Relaxed structures: P-4m2 InGaSb2(100) [zincblende (110)] on Fm-3m KI(100)

5 cells of InGaSb2(100) on 6 of KI(100), with [02-1] along [01-3]; the film is strained by +4.1% and −0.2% in the plane and −1.6% along its normal. The learned potential PET-MAD placed the film on the substrate, for up to three pairs of terminations. DFT then relaxed up to 6 Å on each side of the interface, with the rest of the substrate held and the rest of the film rigid, and the same atoms of each slab alone.

The interface (25 Ga, 36 I, 25 In, 36 K and 50 Sb atoms), relaxed in r2SCAN+rVV10:
172
Lattice="4.9589 9.9177 0 -9.9177 9.9177 0 0 0 56" pbc="T T F"
I 0.001 0.001 7.522
I -4.957 4.96 7.522
I 0.001 4.96 7.522
I -4.957 9.918 7.522
I 0.001 9.918 7.522
I -4.957 14.877 7.522
K -2.477 2.482 7.556
K -7.436 7.441 7.556
K -2.477 7.441 7.556
K 2.482 7.44 7.556
K -7.436 12.399 7.556
K -2.477 12.399 7.556
K -4.947 4.968 11.028
K 0.012 4.968 11.028
I -2.483 7.439 11.044
I 2.476 7.439 11.044
K -9.906 9.927 11.028
K -4.947 9.927 11.028
K 0.012 9.927 11.028
I -7.442 12.398 11.044
I -2.483 12.398 11.044
I 2.476 12.398 11.044
K -4.947 14.886 11.028
I -2.483 17.357 11.044
I 0 0 14.541
K -2.479 2.479 14.541
I -4.959 4.959 14.541
I 0 4.959 14.541
K -7.438 7.438 14.541
K -2.479 7.438 14.541
K 2.479 7.438 14.541
I -4.959 9.918 14.541
I 0 9.918 14.541
K -7.438 12.397 14.541
K -2.479 12.397 14.541
I -4.959 14.877 14.541
K 0 0 18.048
I -2.479 2.479 18.048
K -4.959 4.959 18.048
K 0 4.959 18.048
I -7.438 7.438 18.048
I -2.479 7.438 18.048
I 2.479 7.438 18.048
K -4.959 9.918 18.048
K 0 9.918 18.048
I -7.438 12.397 18.048
I -2.479 12.397 18.048
K -4.959 14.877 18.048
K -2.459 12.305 21.448
K 2.505 7.361 21.5
I 0.053 9.856 21.529
K -7.481 12.429 21.483
I -4.885 14.838 21.533
I 0.015 14.846 21.527
I -0.078 4.975 21.58
K -2.522 7.476 21.558
I -5.041 9.912 21.647
K -2.454 17.309 21.553
I -4.914 19.764 21.625
K 2.52 12.334 21.655
I -2.302 12.244 24.795
I 2.561 7.259 24.9
I -7.564 12.542 24.869
K 0.096 9.742 25.005
K -4.891 14.679 25
K 0.088 14.7 24.956
I -2.764 7.577 25.074
K -0.13 5.086 25.152
K -4.893 19.714 25.195
I -2.359 2.361 25.298
K -5.077 10.148 25.316
I -2.53 17.071 25.984
Sb -3.74 13.141 28.347
Sb -4.657 5.119 28.432
Sb -0.633 7.138 28.404
Sb 3.28 9.142 28.422
Sb -7.673 11.086 28.408
In -2.423 15.619 28.728
In -3.338 7.507 28.949
In -0.429 1.608 29.087
In 0.627 9.509 29.14
In -6.394 13.46 29.087
Sb -4.384 9.529 30.618
Ga -3.131 11.934 30.649
Sb -1.397 3.62 30.734
Sb 2.567 5.58 30.723
Ga -0.086 5.984 30.735
Ga 3.907 7.931 30.706
Ga -7.075 9.889 30.699
Sb -0.442 11.537 30.703
Ga 0.885 13.889 30.726
Sb -3.359 17.424 30.681
In -0.569 1.939 32.901
Sb -4.752 5.332 32.928
Sb -0.799 7.317 32.937
In -3.574 7.922 32.857
Sb 3.187 9.281 32.915
In 0.407 9.884 32.892
Sb -7.713 11.257 32.919
Sb -3.754 13.244 32.912
In -6.526 13.838 32.9
In -2.57 15.822 32.883
Sb -1.377 3.536 35.092
Sb 2.59 5.519 35.092
Ga -0.081 5.903 35.092
Ga 3.886 7.886 35.092
Sb -4.352 9.486 35.092
Ga -7.024 9.87 35.092
Sb -0.385 11.47 35.092
Ga -3.057 11.853 35.092
Ga 0.911 13.837 35.092
Sb -3.361 17.421 35.092
In -0.576 1.933 37.279
Sb -4.745 5.315 37.279
Sb -0.778 7.298 37.279
In -3.552 7.883 37.279
Sb 3.189 9.282 37.279
In 0.416 9.867 37.279
Sb -7.721 11.265 37.279
Sb -3.753 13.249 37.279
In -6.527 13.834 37.279
In -2.56 15.818 37.279
Sb -1.377 3.536 39.466
Sb 2.59 5.519 39.466
Ga -0.081 5.903 39.466
Ga 3.886 7.886 39.466
Sb -4.352 9.486 39.466
Ga -7.024 9.87 39.466
Sb -0.385 11.47 39.466
Ga -3.057 11.853 39.466
Ga 0.911 13.837 39.466
Sb -3.361 17.421 39.466
In -0.576 1.933 41.653
Sb -4.745 5.315 41.652
Sb -0.778 7.298 41.652
In -3.552 7.883 41.653
Sb 3.189 9.282 41.652
In 0.416 9.867 41.653
Sb -7.721 11.265 41.652
Sb -3.753 13.249 41.652
In -6.527 13.834 41.653
In -2.56 15.818 41.653
Sb -1.377 3.536 43.839
Sb 2.59 5.519 43.839
Ga -0.081 5.903 43.839
Ga 3.886 7.886 43.839
Sb -4.352 9.486 43.839
Ga -7.024 9.87 43.839
Sb -0.385 11.47 43.839
Ga -3.057 11.853 43.839
Ga 0.911 13.837 43.839
Sb -3.361 17.421 43.839
Sb -4.77 5.37 45.975
Sb -0.803 7.354 45.975
Sb 3.164 9.338 45.975
Sb -7.745 11.321 45.975
Sb -3.778 13.305 45.975
In -0.605 2.001 46.126
In -3.581 7.952 46.126
In 0.386 9.935 46.126
In -6.556 13.902 46.126
In -2.589 15.886 46.126
Ga 0.111 5.515 47.627
Ga -6.831 9.482 47.627
Ga -2.864 11.466 47.627
Ga 1.103 13.449 47.627
Ga -5.839 17.416 47.627
Sb -1.331 3.442 48.483
Sb 2.636 5.425 48.483
Sb -4.306 9.392 48.483
Sb -0.339 11.376 48.483
Sb -3.314 17.326 48.483

The strained slab of P-4m2 InGaSb2(100) [zincblende (110)] alone (25 Ga, 25 In and 50 Sb atoms), relaxed in r2SCAN+rVV10:
100
Lattice="4.9589 9.9177 0 -9.9177 9.9177 0 0 0 33.6" pbc="T T F"
Sb -4.666 5.132 6.738
Sb -0.7 7.116 6.739
Sb 3.268 9.101 6.741
Sb -7.641 11.084 6.739
Sb -3.675 13.066 6.741
In -0.377 1.513 7.497
In -3.352 7.462 7.496
In 0.615 9.445 7.497
In -6.327 13.414 7.498
In -2.36 15.397 7.497
Sb -1.395 3.563 9.092
Sb 2.572 5.545 9.093
Ga -0.095 5.923 9.053
Ga 3.872 7.906 9.053
Sb -4.37 9.513 9.091
Ga -7.038 9.89 9.052
Sb -0.403 11.496 9.092
Ga -3.07 11.873 9.054
Ga 0.896 13.857 9.053
Sb -3.379 17.447 9.092
In -0.58 1.929 11.286
Sb -4.742 5.295 11.287
Sb -0.776 7.279 11.287
In -3.555 7.88 11.286
Sb 3.192 9.263 11.287
In 0.412 9.862 11.286
Sb -7.718 11.246 11.286
Sb -3.75 13.231 11.288
In -6.531 13.829 11.287
In -2.563 15.813 11.286
Sb -1.383 3.527 13.471
Sb 2.584 5.511 13.471
Ga -0.088 5.894 13.471
Ga 3.88 7.878 13.471
Sb -4.359 9.478 13.471
Ga -7.03 9.861 13.471
Sb -0.391 11.461 13.471
Ga -3.063 11.845 13.471
Ga 0.904 13.828 13.471
Sb -3.367 17.412 13.471
In -0.583 1.924 15.658
Sb -4.752 5.306 15.657
Sb -0.784 7.29 15.657
In -3.558 7.875 15.658
Sb 3.183 9.273 15.657
In 0.409 9.858 15.658
Sb -7.727 11.257 15.657
Sb -3.76 13.24 15.657
In -6.533 13.825 15.658
In -2.566 15.809 15.658
Sb -1.383 3.527 17.845
Sb 2.584 5.511 17.845
Ga -0.088 5.894 17.845
Ga 3.88 7.878 17.845
Sb -4.359 9.478 17.845
Ga -7.03 9.861 17.845
Sb -0.391 11.461 17.845
Ga -3.063 11.845 17.845
Ga 0.904 13.828 17.845
Sb -3.367 17.412 17.845
In -0.583 1.924 20.032
Sb -4.752 5.306 20.031
Sb -0.784 7.29 20.031
In -3.558 7.875 20.032
Sb 3.183 9.273 20.031
In 0.409 9.858 20.032
Sb -7.727 11.257 20.031
Sb -3.76 13.24 20.031
In -6.533 13.825 20.032
In -2.566 15.809 20.032
Sb -1.383 3.527 22.218
Sb 2.584 5.511 22.218
Ga -0.088 5.894 22.218
Ga 3.88 7.878 22.218
Sb -4.359 9.478 22.218
Ga -7.03 9.861 22.218
Sb -0.391 11.461 22.218
Ga -3.063 11.845 22.218
Ga 0.904 13.828 22.218
Sb -3.367 17.412 22.218
Sb -4.776 5.362 24.354
Sb -0.809 7.346 24.354
Sb 3.158 9.329 24.354
Sb -7.752 11.313 24.354
Sb -3.784 13.296 24.354
In -0.612 1.992 24.505
In -3.587 7.943 24.505
In 0.38 9.926 24.505
In -6.562 13.894 24.505
In -2.595 15.877 24.505
Ga 0.105 5.506 26.006
Ga -6.837 9.473 26.006
Ga -2.87 11.457 26.006
Ga 1.097 13.441 26.006
Ga -5.846 17.408 26.006
Sb -1.337 3.433 26.862
Sb 2.63 5.417 26.862
Sb -4.312 9.383 26.862
Sb -0.345 11.367 26.862
Sb -3.321 17.318 26.862

The interface (25 Ga, 36 I, 25 In, 36 K and 50 Sb atoms), relaxed in r2SCAN+rVV10:
172
Lattice="4.9589 9.9177 0 -9.9177 9.9177 0 0 0 56" pbc="T T F"
I 0.001 0.001 7.431
I -4.957 4.96 7.431
I 0.001 4.96 7.431
I -4.957 9.918 7.431
I 0.001 9.918 7.431
I -4.957 14.877 7.431
K -2.477 2.482 7.465
K -7.436 7.441 7.465
K -2.477 7.441 7.465
K 2.482 7.44 7.465
K -7.436 12.399 7.465
K -2.477 12.399 7.465
K -4.947 4.968 10.937
K 0.012 4.968 10.937
K -9.906 9.927 10.937
K -4.947 9.927 10.937
K 0.012 9.927 10.937
K -4.947 14.886 10.937
I -2.483 7.439 10.953
I 2.476 7.439 10.953
I -7.442 12.398 10.953
I -2.483 12.398 10.953
I 2.476 12.398 10.953
I -2.483 17.357 10.953
I 0 0 14.451
K -2.479 2.479 14.451
I -4.959 4.959 14.451
I 0 4.959 14.451
K -7.438 7.438 14.451
K -2.479 7.438 14.451
K 2.479 7.438 14.451
I -4.959 9.918 14.451
I 0 9.918 14.451
K -7.438 12.397 14.451
K -2.479 12.397 14.451
I -4.959 14.877 14.451
K 0 0 17.957
I -2.479 2.479 17.957
K -4.959 4.959 17.957
K 0 4.959 17.957
I -7.438 7.438 17.957
I -2.479 7.438 17.957
I 2.479 7.438 17.957
K -4.959 9.918 17.957
K 0 9.918 17.957
I -7.438 12.397 17.957
I -2.479 12.397 17.957
K -4.959 14.877 17.957
K -2.47 7.393 21.395
K -7.473 7.474 21.401
K -7.425 12.358 21.437
I -4.952 14.855 21.438
I 0.034 4.931 21.451
K 2.486 7.428 21.538
I -4.929 9.898 21.453
I 0.003 9.901 21.509
I 4.906 9.946 21.489
K -2.469 12.373 21.547
K 2.44 12.431 21.46
I -0.061 14.885 21.488
I -2.472 7.297 24.81
I -2.639 17.476 24.841
K 0.059 4.885 24.906
K -4.901 9.833 24.908
I -7.339 12.332 24.922
K -4.931 14.829 24.863
K -0.095 0.129 24.996
I -2.566 2.607 24.979
K 0 9.841 25.008
K -0.143 14.96 25.002
I 2.493 7.39 25.186
I -2.449 12.333 25.263
Sb 0.39 2.826 28.396
Sb -6.476 6.777 28.449
Sb 1.369 10.762 28.444
Sb -5.524 14.724 28.443
Sb -2.562 8.827 28.45
Ga -2.136 2.931 29.239
Ga 1.852 4.909 29.231
Ga -5.074 8.865 29.316
Ga -1.142 10.904 29.309
Ga -4.065 16.8 29.253
In -1.834 7.322 30.766
In 2.125 9.291 30.765
In -8.786 11.303 30.763
In -4.796 13.267 30.782
In -0.827 15.286 30.825
Sb 0.939 6.72 30.94
Sb -5.007 18.638 30.925
Sb -3.027 4.75 30.953
Sb -6.015 10.712 30.955
Sb -2.029 12.726 30.992
Sb -5.585 14.818 33.05
Sb 0.37 2.913 33.052
Ga -2.302 3.307 33.113
Ga 1.659 5.29 33.112
Sb -6.583 6.901 33.081
Sb -2.606 8.862 33.051
Ga -5.282 9.268 33.116
Sb 1.368 10.843 33.051
Ga -1.308 11.238 33.12
Ga -4.299 17.202 33.105
Sb -3.011 4.719 35.277
Sb 0.956 6.702 35.277
In -1.817 7.288 35.278
In 2.15 9.271 35.278
Sb -5.987 10.67 35.277
In -8.76 11.255 35.278
Sb -2.019 12.653 35.277
In -4.793 13.238 35.278
In -0.826 15.222 35.278
Sb -4.995 18.604 35.277
Sb 0.357 2.94 37.465
Ga -2.314 3.324 37.465
Ga 1.653 5.307 37.465
Sb -6.585 6.907 37.465
Sb -2.618 8.891 37.465
Ga -5.29 9.274 37.465
Sb 1.349 10.874 37.465
Ga -1.323 11.258 37.465
Sb -5.594 14.841 37.465
Ga -4.298 17.208 37.465
Sb -3.011 4.719 39.651
Sb 0.956 6.702 39.651
In -1.817 7.288 39.651
In 2.15 9.271 39.651
Sb -5.987 10.67 39.651
In -8.76 11.255 39.651
Sb -2.019 12.653 39.651
In -4.793 13.238 39.651
In -0.826 15.222 39.651
Sb -4.995 18.604 39.651
Sb 0.357 2.94 41.838
Ga -2.314 3.324 41.838
Ga 1.653 5.307 41.838
Sb -6.585 6.907 41.838
Sb -2.618 8.891 41.838
Ga -5.29 9.274 41.838
Sb 1.349 10.874 41.838
Ga -1.323 11.258 41.838
Sb -5.594 14.841 41.838
Ga -4.298 17.208 41.838
Sb -3.011 4.719 44.024
Sb 0.956 6.702 44.024
In -1.817 7.288 44.025
In 2.15 9.271 44.025
Sb -5.987 10.67 44.024
In -8.76 11.255 44.025
Sb -2.019 12.653 44.024
In -4.793 13.238 44.025
In -0.826 15.222 44.025
Sb -4.995 18.604 44.024
Sb 0.338 2.983 46.208
Sb -6.605 6.95 46.208
Sb -2.637 8.934 46.208
Sb 1.33 10.917 46.208
Sb -5.613 14.884 46.208
Ga -2.329 3.36 46.256
Ga 1.638 5.343 46.256
Ga -5.305 9.31 46.256
Ga -1.337 11.294 46.256
Ga -4.313 17.245 46.256
In -1.621 6.886 47.806
In 2.347 8.869 47.806
In -8.563 10.853 47.806
In -4.596 12.836 47.806
In -0.629 14.82 47.806
Sb -2.935 4.556 48.568
Sb 1.032 6.539 48.568
Sb -5.91 10.507 48.568
Sb -1.943 12.49 48.568
Sb -4.919 18.441 48.568

The strained slab of P-4m2 InGaSb2(100) [zincblende (110)] alone (25 Ga, 25 In and 50 Sb atoms), relaxed in r2SCAN+rVV10:
100
Lattice="4.9589 9.9177 0 -9.9177 9.9177 0 0 0 33.6" pbc="T T F"
Sb 0.413 2.829 6.731
Sb -6.529 6.795 6.731
Sb -2.564 8.778 6.73
Sb 1.402 10.764 6.732
Sb -5.538 14.731 6.732
Ga -2.109 2.915 7.588
Ga 1.858 4.899 7.589
Ga -5.085 8.865 7.589
Ga -1.12 10.848 7.588
Ga -4.092 16.8 7.589
In -1.832 7.321 9.077
In 2.135 9.305 9.078
In -8.773 11.288 9.078
In -4.807 13.272 9.078
In -0.84 15.255 9.078
Sb -3.028 4.754 9.257
Sb 0.939 6.738 9.257
Sb -6.003 10.704 9.258
Sb -2.036 12.688 9.258
Sb -5.011 18.639 9.258
Sb 0.368 2.915 11.354
Ga -2.306 3.309 11.418
Ga 1.661 5.292 11.418
Sb -6.575 6.882 11.354
Sb -2.608 8.865 11.354
Ga -5.282 9.259 11.418
Sb 1.359 10.85 11.354
Ga -1.315 11.242 11.418
Sb -5.583 14.817 11.354
Ga -4.29 17.194 11.418
Sb -3.014 4.718 13.577
Sb 0.953 6.701 13.577
In -1.82 7.286 13.577
In 2.147 9.27 13.577
Sb -5.989 10.668 13.577
In -8.763 11.253 13.577
Sb -2.022 12.652 13.577
In -4.796 13.237 13.577
In -0.829 15.22 13.577
Sb -4.997 18.602 13.577
Sb 0.354 2.939 15.764
Ga -2.317 3.322 15.764
Ga 1.65 5.306 15.764
Sb -6.588 6.906 15.764
Sb -2.621 8.889 15.764
Ga -5.292 9.273 15.764
Sb 1.346 10.873 15.764
Ga -1.325 11.256 15.764
Sb -5.596 14.84 15.764
Ga -4.301 17.207 15.764
Sb -3.014 4.718 17.95
Sb 0.953 6.701 17.95
In -1.82 7.286 17.951
In 2.147 9.27 17.951
Sb -5.989 10.668 17.95
In -8.763 11.253 17.951
Sb -2.022 12.652 17.95
In -4.796 13.237 17.951
In -0.829 15.22 17.951
Sb -4.997 18.602 17.95
Sb 0.354 2.939 20.137
Ga -2.317 3.322 20.137
Ga 1.65 5.306 20.137
Sb -6.588 6.906 20.137
Sb -2.621 8.889 20.137
Ga -5.292 9.273 20.137
Sb 1.346 10.873 20.137
Ga -1.325 11.256 20.137
Sb -5.596 14.84 20.137
Ga -4.301 17.207 20.137
Sb -3.014 4.718 22.324
Sb 0.953 6.701 22.324
In -1.82 7.286 22.324
In 2.147 9.27 22.324
Sb -5.989 10.668 22.324
In -8.763 11.253 22.324
Sb -2.022 12.652 22.324
In -4.796 13.237 22.324
In -0.829 15.22 22.324
Sb -4.997 18.602 22.324
Sb 0.335 2.982 24.508
Sb -6.607 6.949 24.508
Sb -2.64 8.932 24.508
Sb 1.327 10.916 24.508
Sb -5.616 14.883 24.508
Ga -2.332 3.358 24.555
Ga 1.635 5.342 24.555
Ga -5.307 9.309 24.555
Ga -1.34 11.293 24.555
Ga -4.316 17.243 24.555
In -1.623 6.884 26.105
In 2.344 8.868 26.105
In -8.566 10.851 26.105
In -4.599 12.835 26.105
In -0.632 14.818 26.105
Sb -2.938 4.554 26.867
Sb 1.029 6.538 26.867
Sb -5.913 10.505 26.867
Sb -1.946 12.489 26.867
Sb -4.921 18.439 26.867
